Relaxed structures from a DFT study of an O vacancy holding one H in amorphous InGaZnO4 of low density (4.75 g/cm³)

They can include metastable forms and reference structures, such as a clean host or a free molecule. Learned potentials proposed many of the starting structures, and made any amorphous part.

A periodic cell (Ga24HIn24O95Zn24, charge +1), relaxed in HSE06:
168
Lattice="13.9141 0 0 0 13.9141 0 0 0 13.9141" pbc="T T T"
Zn 7.748 13.72 0.008
O 3.532 5.827 0.149
O 11.077 8.895 0.263
Zn 4.811 1.599 0.365
Zn 2.182 9.966 0.387
O 6.824 1.546 0.533
In 7.409 7.202 0.515
In 5.198 4.772 0.643
O 6.583 12.323 0.574
O 4.043 13.749 0.551
O 6.922 9.146 0.7
In 13.279 8.455 0.782
In 11.209 11 0.757
O 0.318 5.533 0.875
O 1.41 8.268 0.98
O 9.125 11.261 0.957
Zn 9.418 4.823 1.248
O 13.172 10.514 1.221
Zn 2.083 6.476 1.31
O 11.345 4.341 1.382
Zn 5.211 9.403 1.426
Ga 5.171 12.784 1.621
O 8.994 6.608 1.754
O 4.889 3.124 1.89
Zn 10.368 7.954 1.946
O 11.239 0.481 2
O 5.97 6.367 2.014
Zn 12.762 5.539 2.11
Zn 6.754 2.433 2.225
In 11.71 2.472 2.305
O 12.241 7.461 2.337
O 2.198 10.832 2.281
O 8.086 4.004 2.44
O 4.966 11.132 2.658
Ga 9.168 11.016 2.77
O 4.226 8.564 2.862
In 0.293 11.243 2.85
O 10.937 11.682 2.856
O 2.793 5.591 3.011
Zn 3.652 3.861 3.123
Zn 7.545 5.85 3.11
O 9.561 9.272 3.134
O 5.664 13.558 3.284
O 13.433 2.488 3.423
Ga 3.433 10.133 3.412
O 13.588 13.127 3.376
Ga 11.705 13.229 3.35
In 4.81 6.879 3.838
O 10.245 2.599 3.884
Ga 6.144 11.873 3.945
O 12.586 5.267 4.011
O 7.957 11.621 4.003
O 7.121 2.034 4.079
Ga 8.548 3.255 4.077
Zn 12.573 7.197 4.348
O 5.859 5.206 4.521
O 8.29 6.887 4.528
Ga 1.8 5.875 4.599
O 0.693 7.333 4.59
O 13.859 10.257 4.619
O 3.878 2.848 4.717
In 13.731 0.87 4.774
In 5.347 1.284 4.831
Ga 13.299 3.824 4.791
O 11.753 0.134 4.997
In 9.425 8.466 5.001
O 2.813 9.76 5.073
O 1.122 4.306 5.24
Ga 1.137 8.993 5.199
O 3.38 6.179 5.526
O 5.491 11.118 5.503
O 8.432 4.251 5.59
O 11.358 8.048 5.565
In 10.809 1.823 5.736
O 5.708 7.649 5.818
O 4.268 13.772 5.811
O 1.41 1.185 5.921
O 12.642 2.646 6.029
In 4.606 4.417 6.008
Zn 8.361 11.536 5.966
Zn 2.159 2.888 6.087
In 7.278 6.125 6.1
O 8.187 9.58 6.296
Zn 13.792 11.422 6.259
O 1.551 12.198 6.59
In 5.983 9.472 6.749
Ga 5.297 12.582 6.703
O 7.072 12.846 6.832
Zn 2.544 13.824 6.771
O 9.147 1.589 6.85
O 5.856 2.002 6.878
Zn 3.956 7.376 6.919
O 9.767 12.487 6.886
In 7.614 3.062 7.014
O 1.078 9.129 7.041
Zn 11.923 8.975 7.092
O 12.308 10.874 7.189
In 2.692 10.619 7.259
O 3.432 3.454 7.446
O 6.154 4.831 7.372
O 4.072 9.149 7.662
O 8.475 6.784 7.762
In 8.553 13.833 7.876
O 4.236 11.901 8.02
Ga 4.536 2.199 8.225
Zn 8.475 8.708 8.19
In 10.733 11.469 8.344
O 10.243 9.361 8.484
O 3.563 0.702 8.592
O 4.025 6.602 8.65
O 6.802 9.634 8.709
O 8.456 3.701 8.75
O 12.805 8.518 8.846
Ga 0.613 9.081 8.815
Ga 8.6 5.518 9.083
O 1.518 10.681 9.232
In 5.361 5.294 9.314
O 7.573 0.711 9.572
O 5.429 2.967 9.702
Zn 3.534 8.099 9.698
O 9.258 12.522 9.682
In 4.111 13.043 9.736
Ga 11.46 9.158 9.906
Zn 7.546 2.571 9.981
O 1.543 8.015 9.963
Ga 5.945 10.384 10.117
O 7.136 5.833 10.197
O 6.016 12.262 10.178
O 11.54 10.971 10.27
O 9.784 5.381 10.491
O 4.092 9.986 10.505
Ga 7.638 13.065 10.532
Ga 2.332 10.756 10.858
O 4.411 4.952 11.176
Zn 11.322 6.106 11.232
O 11.105 7.997 11.229
O 2.972 12.451 11.337
Ga 5.318 3.409 11.572
In 10.125 11.813 11.554
O 7.206 3.257 11.746
O 3.916 7.68 11.706
Ga 1.165 8.004 11.763
O 6.322 9.831 11.851
In 8.21 5.325 11.953
O 1.556 6.138 12.047
O 1.694 9.713 12.226
O 8.143 12.55 12.194
Ga 3.402 6.007 12.262
Ga 4.598 9.266 12.277
O 9.269 10.076 12.258
O 12.362 4.99 12.412
O 13.492 7.642 12.716
Ga 10.049 8.494 12.659
O 8.87 7.143 12.874
Ga 0.008 5.83 13.04
O 4.545 3.048 13.125
O 11.352 12.444 13.129
O 9.208 0.905 13.33
Zn 8.168 2.502 13.286
O 9.514 4.044 13.303
Zn 2.923 12.679 13.323
In 7.57 10.732 13.408
Ga 11.376 3.818 13.452
O 6.782 5.461 13.468
In 11.076 0.414 13.846
O 4.102 9.998 13.844
H 1.673 11.844 13.827
O 12.052 2.198 13.891

A periodic cell (Ga24HIn24O95Zn24, charge +1), relaxed in r2SCAN:
168
Lattice="13.9141 0 0 0 13.9141 0 0 0 13.9141" pbc="T T T"
O 11.997 2.213 0.032
O 6.322 9.002 0.131
In 5.076 4.34 0.201
O 3.606 5.744 0.24
O 11.079 8.754 0.271
Zn 4.817 1.341 0.36
Zn 2.3 9.754 0.368
O 6.819 1.526 0.505
In 7.35 7.23 0.543
O 6.659 12.291 0.559
In 11.103 10.873 0.749
O 4.087 13.517 0.658
In 13.279 8.409 0.774
O 0.336 5.498 0.91
O 1.429 8.16 0.92
O 8.988 10.791 1.038
O 13.11 10.464 1.184
Zn 9.333 4.832 1.27
O 11.283 4.409 1.386
Zn 2.125 6.41 1.392
O 8.985 6.649 1.74
Ga 5.284 12.616 1.708
O 4.883 3.019 1.781
Zn 5.382 9.086 1.769
O 11.064 0.518 2.03
Zn 10.412 7.898 2.016
Zn 12.772 5.512 2.132
O 2.149 10.905 2.099
Zn 6.756 2.472 2.181
In 11.615 2.511 2.307
O 6.25 7.305 2.389
O 12.288 7.447 2.379
O 7.974 4.135 2.49
O 5.051 10.958 2.738
O 3.844 8.511 2.752
In 0.233 11.213 2.803
O 10.81 11.687 2.775
Ga 9.117 10.869 2.863
O 2.867 5.646 3.067
Zn 4.069 4.069 3.152
Zn 7.558 6.05 3.169
O 9.674 9.183 3.276
Ga 3.313 10.181 3.313
O 13.469 13.094 3.285
Ga 11.588 13.219 3.312
O 5.7 13.445 3.341
O 13.373 2.499 3.365
O 10.176 2.707 3.896
In 4.705 7.03 3.922
O 7.111 2.022 4.022
O 12.57 5.261 4.026
Ga 8.46 3.322 4.092
O 7.919 11.492 4.085
Ga 6.107 11.806 4.118
O 5.607 5.156 4.208
Zn 12.644 7.194 4.366
Ga 1.808 5.877 4.608
O 0.725 7.353 4.591
O 13.854 10.212 4.583
In 13.657 0.846 4.679
O 3.965 2.85 4.677
O 8.46 6.787 4.668
In 5.367 1.235 4.816
Ga 13.306 3.803 4.766
O 11.666 0.128 4.955
O 2.819 9.854 5.02
O 1.126 4.296 5.198
In 9.545 8.413 5.159
Ga 1.193 9.011 5.221
O 1.459 1.154 5.633
O 8.279 4.234 5.645
O 3.327 6.271 5.626
In 10.773 1.853 5.708
O 11.477 7.959 5.668
O 5.459 11.11 5.677
Zn 2.248 2.837 5.835
O 5.723 7.558 5.843
O 4.321 13.718 5.831
O 12.653 2.6 5.996
In 4.593 4.512 5.968
Zn 8.375 11.485 6.032
In 7.358 6.143 6.227
Zn 13.775 11.375 6.211
O 8.229 9.533 6.365
O 1.5 12.174 6.536
Zn 2.511 13.761 6.527
In 6.018 9.404 6.764
O 7.104 12.858 6.824
O 9.125 1.61 6.852
O 5.815 1.91 6.907
O 9.812 12.448 6.872
Ga 5.311 12.6 6.903
In 7.542 3.02 7.1
Zn 3.853 7.422 7.056
O 1.141 9.126 7.067
Zn 12.049 8.9 7.166
O 12.338 10.81 7.186
O 3.358 3.538 7.331
O 6.12 4.858 7.369
In 2.719 10.733 7.391
O 4.094 9.218 7.644
O 8.566 6.781 7.854
In 8.614 13.814 7.873
Ga 4.424 2.251 8.099
O 4.117 12.17 8.202
O 3.046 0.948 8.274
Zn 8.514 8.716 8.293
In 10.78 11.424 8.353
O 10.308 9.309 8.52
H 2.271 1.418 8.613
O 6.791 9.485 8.721
O 8.432 3.718 8.798
O 4.05 6.658 8.792
O 12.893 8.466 8.922
Ga 0.707 9.044 8.859
Ga 8.63 5.523 9.18
O 1.55 10.658 9.285
In 5.36 5.281 9.394
O 7.742 0.728 9.611
O 5.313 3.043 9.559
O 9.363 12.497 9.678
Zn 3.646 8.113 9.913
O 6.189 12.225 9.926
O 1.63 7.989 10.039
Ga 11.523 9.117 9.953
Ga 5.901 10.414 10.016
In 4.327 13.486 10.044
Zn 7.696 2.538 10.075
O 7.136 5.87 10.253
O 11.632 10.928 10.297
O 4.146 9.915 10.528
Ga 7.703 13.024 10.506
O 9.765 5.302 10.612
Ga 2.446 10.723 10.888
O 11.059 7.923 11.222
Zn 11.33 6.053 11.281
Ga 5.169 3.117 11.407
O 4.515 4.893 11.39
O 3.032 12.379 11.429
In 10.197 11.799 11.54
O 7.082 3.222 11.75
O 6.437 9.988 11.726
Ga 1.145 8.033 11.814
O 4.104 7.731 11.94
In 8.116 5.299 12.029
O 1.623 6.178 12.128
O 8.197 12.534 12.193
O 1.649 9.746 12.281
O 9.367 10.067 12.301
O 12.389 4.953 12.436
Ga 3.462 6.074 12.356
Ga 4.932 9.271 12.526
O 13.456 7.597 12.697
Ga 10.032 8.426 12.669
O 8.723 7.182 12.853
O 4.415 2.66 12.966
Ga 0.04 5.809 13.073
O 9.194 0.923 13.229
Zn 3.704 12.288 13.173
O 11.282 12.408 13.224
Zn 8.141 2.502 13.267
O 9.462 4.039 13.325
In 7.589 10.711 13.34
Ga 11.338 3.837 13.479
O 6.819 5.333 13.73
O 4.029 10.419 13.691
Zn 7.731 13.734 13.825
In 11.03 0.412 13.874

A periodic cell (Ga24HIn24O95Zn24, charge +1), relaxed in HSE06:
168
Lattice="13.9141 0 0 0 13.9141 0 0 0 13.9141" pbc="T T T"
O 12.001 2.202 0.003
O 6.338 8.993 0.135
In 5.061 4.34 0.173
O 3.586 5.72 0.22
O 11.075 8.772 0.264
Zn 4.81 1.349 0.354
Zn 2.289 9.735 0.37
O 6.815 1.524 0.505
In 7.344 7.214 0.532
O 6.664 12.279 0.565
O 4.099 13.515 0.664
In 13.276 8.41 0.782
In 11.111 10.879 0.753
O 0.319 5.475 0.897
O 1.413 8.147 0.934
O 9.001 10.809 1.031
O 13.103 10.454 1.21
Zn 9.34 4.829 1.263
O 11.282 4.377 1.378
Zn 2.105 6.38 1.384
O 8.989 6.65 1.718
Ga 5.295 12.619 1.713
O 4.88 3.047 1.762
Zn 5.423 9.086 1.79
O 11.09 0.519 2.008
Zn 10.407 7.916 2.006
Zn 12.756 5.509 2.127
O 2.145 10.894 2.101
Zn 6.743 2.496 2.172
In 11.611 2.501 2.306
O 6.269 7.296 2.389
O 12.281 7.442 2.367
O 7.989 4.134 2.494
O 5.059 10.962 2.743
O 3.881 8.509 2.766
In 0.243 11.219 2.805
O 10.811 11.699 2.767
Ga 9.122 10.883 2.855
O 2.846 5.647 3.074
Zn 4.054 4.071 3.15
Zn 7.595 6.065 3.166
O 9.658 9.193 3.272
Ga 3.321 10.174 3.302
O 13.479 13.098 3.269
Ga 11.602 13.224 3.296
O 5.7 13.442 3.346
O 13.355 2.512 3.367
O 10.169 2.683 3.894
In 4.721 7.03 3.93
O 7.095 2.021 4.011
O 12.564 5.265 4.026
Ga 8.456 3.304 4.087
O 7.93 11.506 4.08
Ga 6.117 11.81 4.117
O 5.582 5.158 4.209
Zn 12.64 7.193 4.374
In 13.664 0.857 4.647
Ga 1.809 5.892 4.622
O 0.723 7.365 4.629
O 13.873 10.239 4.587
O 3.967 2.85 4.674
O 8.468 6.785 4.688
In 5.362 1.243 4.82
Ga 13.299 3.816 4.773
O 11.685 0.144 4.931
O 2.818 9.862 4.999
In 9.532 8.424 5.146
O 1.115 4.311 5.2
Ga 1.202 9.031 5.23
O 1.456 1.154 5.594
O 8.255 4.227 5.629
O 3.337 6.277 5.626
In 10.78 1.848 5.703
O 11.459 7.986 5.657
O 5.505 11.123 5.687
Zn 2.238 2.844 5.825
O 5.741 7.568 5.84
O 4.336 13.725 5.835
O 12.638 2.615 5.994
In 4.592 4.514 5.961
Zn 8.371 11.498 6.039
In 7.357 6.144 6.231
Zn 13.789 11.366 6.24
O 8.233 9.536 6.36
Zn 2.509 13.768 6.511
O 1.512 12.174 6.58
O 9.136 1.611 6.846
In 6.016 9.409 6.765
O 5.81 1.937 6.901
O 9.814 12.442 6.907
Ga 5.323 12.609 6.909
O 7.114 12.875 6.851
In 7.543 3.018 7.085
Zn 3.86 7.425 7.064
O 1.142 9.158 7.075
Zn 12.027 8.909 7.173
O 12.338 10.817 7.212
O 3.357 3.551 7.313
O 6.113 4.868 7.357
In 2.726 10.755 7.446
O 4.092 9.234 7.61
O 8.548 6.773 7.864
In 8.633 13.822 7.874
Ga 4.41 2.263 8.091
O 3.026 0.976 8.242
O 4.143 12.178 8.215
Zn 8.508 8.716 8.288
In 10.789 11.423 8.377
O 10.301 9.317 8.538
H 2.254 1.436 8.592
O 6.785 9.502 8.715
O 8.421 3.708 8.78
O 4.07 6.671 8.801
O 12.888 8.463 8.923
Ga 0.7 9.042 8.859
Ga 8.614 5.506 9.175
O 1.55 10.645 9.309
In 5.354 5.277 9.387
O 5.288 3.06 9.546
O 7.793 0.712 9.619
O 9.392 12.488 9.703
Zn 3.629 8.099 9.943
O 1.611 7.982 10.043
Ga 11.521 9.106 9.958
Ga 5.899 10.416 10.025
O 6.2 12.221 9.964
Zn 7.723 2.524 10.075
In 4.34 13.512 10.075
O 7.126 5.84 10.253
O 11.633 10.911 10.316
O 4.144 9.908 10.528
Ga 7.727 13.007 10.509
O 9.748 5.286 10.603
Ga 2.45 10.723 10.906
Zn 11.323 6.034 11.248
O 11.061 7.911 11.226
Ga 5.166 3.114 11.389
O 4.502 4.888 11.381
O 3.031 12.375 11.443
In 10.204 11.778 11.554
O 7.08 3.207 11.735
O 6.429 9.981 11.736
Ga 1.127 8.028 11.815
In 8.111 5.295 12.025
O 4.098 7.724 11.955
O 1.607 6.174 12.121
O 8.213 12.528 12.2
Ga 3.444 6.065 12.344
O 1.64 9.733 12.281
O 9.355 10.054 12.295
O 12.381 4.944 12.425
Ga 4.933 9.262 12.536
O 13.455 7.592 12.716
Ga 10.028 8.419 12.667
O 4.419 2.662 12.95
O 8.723 7.17 12.853
Ga 0.028 5.799 13.066
Zn 3.69 12.278 13.191
O 11.284 12.405 13.227
O 9.204 0.917 13.253
Zn 8.139 2.489 13.255
O 9.461 4.034 13.318
In 7.592 10.711 13.338
Ga 11.337 3.822 13.466
O 6.799 5.334 13.708
O 4.019 10.402 13.687
Zn 7.736 13.728 13.838
In 11.043 0.41 13.857
